Relaxed structures: Fm-3m CoSi2(111) on I4/mcm Zr2Si(101)

7 cells of CoSi2(111) on 3 of Zr2Si(101), with [1-21] along [010]; the film is strained by +1.8% and −3.3% in the plane and +1.0% along its normal. The learned potential PET-MAD placed the film on the substrate, for up to three pairs of terminations. DFT then relaxed up to 6 Å on each side of the interface, with the rest of the substrate held and the rest of the film rigid, and the same atoms of each slab alone.

The interface (28 Co, 74 Si and 36 Zr atoms), relaxed in r2SCAN+rVV10:
138
Lattice="-4.076 5.2154 0 -7.9719 -10.4308 0 0 0 36" pbc="T T F"
Zr -7.577 -7.269 6.503
Zr -6.278 -2.054 6.503
Zr -4.979 3.161 6.503
Si -11.626 -4.83 6.715
Si -6.252 -4.83 6.715
Si -4.953 0.385 6.715
Zr -8.925 -4.138 7.2
Zr -3.551 -4.138 7.2
Zr -2.252 1.077 7.2
Zr -10.18 -6.648 8.405
Zr -8.881 -1.433 8.405
Zr -3.507 -1.433 8.405
Si -7.495 -5.85 8.822
Si -6.197 -0.635 8.822
Si -0.822 -0.635 8.822
Zr -7.392 -8.639 9.182
Zr -6.093 -3.423 9.182
Zr -4.795 1.792 9.182
Zr -8.894 -4.087 10.497
Zr -3.52 -4.087 10.497
Zr -2.221 1.128 10.497
Si -8.8 -6.875 10.877
Si -7.501 -1.66 10.877
Si -2.127 -1.66 10.877
Zr -6.114 -6.1 11.263
Zr -4.815 -0.885 11.263
Zr -3.517 4.331 11.263
Zr -4.822 1.738 12.533
Zr -7.413 -8.674 12.572
Zr -6.125 -3.452 12.593
Si -3.435 -2.683 12.908
Si -2.124 2.518 12.932
Si -8.807 -2.678 12.961
Zr -8.723 -5.471 13.337
Zr -7.422 -0.25 13.334
Zr -2.026 -0.285 13.308
Zr -6.146 -6.12 14.624
Zr -4.847 -0.919 14.592
Zr -3.531 4.309 14.597
Si -3.418 1.46 14.908
Si -10.111 -3.662 15.034
Si -4.76 -3.708 15.058
Zr -6.136 2.281 15.306
Zr -8.735 -8.155 15.395
Zr -7.466 -2.787 15.431
Zr -8.78 -5.463 16.695
Zr -2.061 -0.325 16.779
Si -6.177 -4.602 16.919
Si -4.854 0.509 16.942
Si -11.464 -4.772 17.107
Zr -7.612 -0.077 17.156
Zr -3.329 2.844 17.202
Zr -4.598 -2.134 17.376
Zr -6.274 -7.433 17.471
Si -6.234 2.194 18.068
Si -8.807 -7.676 18.57
Si -9.191 -4.018 18.96
Si -6.585 -1.858 18.969
Si -3.57 0.514 18.977
Si -5.753 -5.395 19.145
Si -4.354 4.271 19.133
Co -5.758 0.275 19.388
Co -7.407 -9.358 19.481
Co -7.922 -5.732 19.541
Co -2.422 -1.317 19.592
Co -4.946 -3.407 19.653
Co -8.605 -1.974 19.708
Co -2.869 2.539 19.689
Si -6.679 -7.425 20.448
Si -10.072 -5.88 20.402
Si -7.781 0.045 20.447
Si -1.538 0.81 20.431
Si -5.038 2.23 20.423
Si -7.186 -3.707 20.452
Si -4.492 -1.359 20.459
Si -7.371 -9.417 21.89
Si -7.968 -5.714 21.905
Si -2.285 -1.229 21.923
Si -5.738 0.279 21.887
Si -5.085 -3.445 21.966
Si -8.58 -1.966 21.97
Si -2.872 2.506 21.979
Co -6.644 -7.42 22.71
Co -10.112 -5.891 22.684
Co -7.23 -3.692 22.701
Co -4.421 -1.397 22.709
Co -7.83 0.06 22.721
Co -1.519 0.779 22.694
Co -5.027 2.275 22.69
Si -8.786 -7.615 23.497
Si -5.908 -5.394 23.504
Si -9.374 -3.895 23.5
Si -3.081 -3.113 23.514
Si -6.532 -1.661 23.512
Si -3.664 0.593 23.507
Si -4.274 4.294 23.491
Si -6.653 -7.382 25.009
Si -10.121 -5.892 25.009
Si -7.261 -3.657 25.009
Si -4.402 -1.422 25.009
Si -7.87 0.068 25.009
Si -1.542 0.813 25.009
Si -5.01 2.303 25.009
Co -8.793 -7.595 25.802
Co -5.933 -5.359 25.802
Co -9.401 -3.869 25.802
Co -3.073 -3.124 25.802
Co -6.541 -1.634 25.802
Co -3.681 0.601 25.802
Co -4.289 4.326 25.802
Si -7.459 -9.3 26.599
Si -8.067 -5.574 26.599
Si -5.207 -3.339 26.599
Si -8.675 -1.849 26.599
Si -2.347 -1.104 26.599
Si -5.815 0.386 26.599
Si -2.955 2.621 26.599
Si -8.785 -7.6 28.099
Si -5.925 -5.365 28.099
Si -9.393 -3.875 28.099
Si -3.065 -3.13 28.099
Si -6.533 -1.64 28.099
Si -3.673 0.596 28.099
Si -4.281 4.321 28.099
Co -7.448 -9.314 28.901
Co -8.056 -5.589 28.901
Co -5.196 -3.354 28.901
Co -8.664 -1.864 28.901
Co -2.336 -1.119 28.901
Co -5.804 0.371 28.901
Co -2.944 2.607 28.901
Si -6.717 -7.3 29.539
Si -10.185 -5.81 29.539
Si -7.325 -3.575 29.539
Si -4.465 -1.34 29.539
Si -7.933 0.15 29.539
Si -1.605 0.895 29.539
Si -5.073 2.385 29.539

The strained slab of Fm-3m CoSi2(111) alone (28 Co and 56 Si atoms), relaxed in r2SCAN+rVV10:
84
Lattice="-4.076 5.2154 0 -7.9719 -10.4308 0 0 0 24" pbc="T T F"
Si -8.721 -7.695 6.682
Si -5.861 -5.46 6.682
Si -9.329 -3.97 6.682
Si -3.001 -3.225 6.682
Si -6.469 -1.735 6.682
Si -3.609 0.501 6.682
Si -4.218 4.226 6.682
Co -7.386 -9.404 7.37
Co -7.995 -5.678 7.37
Co -5.135 -3.443 7.37
Co -8.602 -1.953 7.37
Co -2.275 -1.208 7.37
Co -5.742 0.282 7.37
Co -2.883 2.517 7.37
Si -6.658 -7.388 8.155
Si -10.126 -5.898 8.155
Si -7.266 -3.662 8.155
Si -4.406 -1.427 8.155
Si -7.874 0.063 8.155
Si -1.546 0.808 8.155
Si -5.014 2.298 8.155
Si -7.379 -9.407 9.656
Si -7.987 -5.682 9.656
Si -5.127 -3.446 9.656
Si -8.595 -1.956 9.656
Si -2.267 -1.211 9.656
Si -5.735 0.279 9.656
Si -2.875 2.514 9.656
Co -6.655 -7.387 10.459
Co -10.123 -5.897 10.459
Co -7.263 -3.662 10.459
Co -4.403 -1.426 10.459
Co -7.871 0.064 10.459
Co -1.543 0.809 10.459
Co -5.011 2.299 10.459
Si -8.794 -7.6 11.233
Si -5.934 -5.365 11.233
Si -9.402 -3.875 11.233
Si -3.074 -3.129 11.233
Si -6.542 -1.639 11.233
Si -3.682 0.596 11.233
Si -4.29 4.321 11.233
Si -6.662 -7.363 12.75
Si -10.13 -5.873 12.75
Si -7.271 -3.638 12.75
Si -4.411 -1.403 12.75
Si -7.879 0.087 12.75
Si -1.551 0.833 12.75
Si -5.019 2.323 12.75
Co -8.802 -7.576 13.544
Co -5.942 -5.34 13.544
Co -9.41 -3.85 13.544
Co -3.082 -3.105 13.544
Co -6.55 -1.615 13.544
Co -3.69 0.62 13.544
Co -4.298 4.345 13.544
Si -7.468 -9.28 14.341
Si -8.076 -5.555 14.341
Si -5.216 -3.32 14.341
Si -8.684 -1.83 14.341
Si -2.356 -1.085 14.341
Si -5.824 0.405 14.341
Si -2.964 2.641 14.341
Si -8.794 -7.581 15.841
Si -5.934 -5.346 15.841
Si -9.402 -3.856 15.841
Si -3.074 -3.111 15.841
Si -6.542 -1.62 15.841
Si -3.682 0.615 15.841
Si -4.29 4.34 15.841
Co -7.457 -9.295 16.642
Co -8.065 -5.57 16.642
Co -5.205 -3.335 16.642
Co -8.673 -1.845 16.642
Co -2.345 -1.099 16.642
Co -5.813 0.391 16.642
Co -2.953 2.626 16.642
Si -6.726 -7.281 17.281
Si -10.194 -5.791 17.281
Si -3.866 -5.046 17.281
Si -7.334 -3.556 17.281
Si -4.474 -1.321 17.281
Si -1.614 0.914 17.281
Si -5.082 2.405 17.281
